Relaxed surfaces of ScMoGe (I4/mmm)

Miller indices refer to the conventional cell with roughly a = 3.8 Å, c = 14.7 Å. A slab's termination, or an adsorbate's site, needn't be the most stable one. Unless it was free, the lattice is the bulk crystal's, which may come from another functional.

A (001) slab (4 Ge, 4 Mo and 4 Sc atoms), relaxed in r2SCAN:
12
Lattice="3.8294 0 0 0 3.8294 0 0 0 27.0285" pbc="T T F"
Sc 0 0 7.576
Ge 1.915 1.915 7.94
Mo 1.915 0 9.909
Mo 0 1.915 9.909
Ge 1.915 1.915 11.857
Sc 0 0 12.352
Sc 1.915 1.915 14.676
Ge 0 0 15.172
Mo 1.915 0 17.12
Mo 0 1.915 17.12
Ge 0 0 19.089
Sc 1.915 1.915 19.453
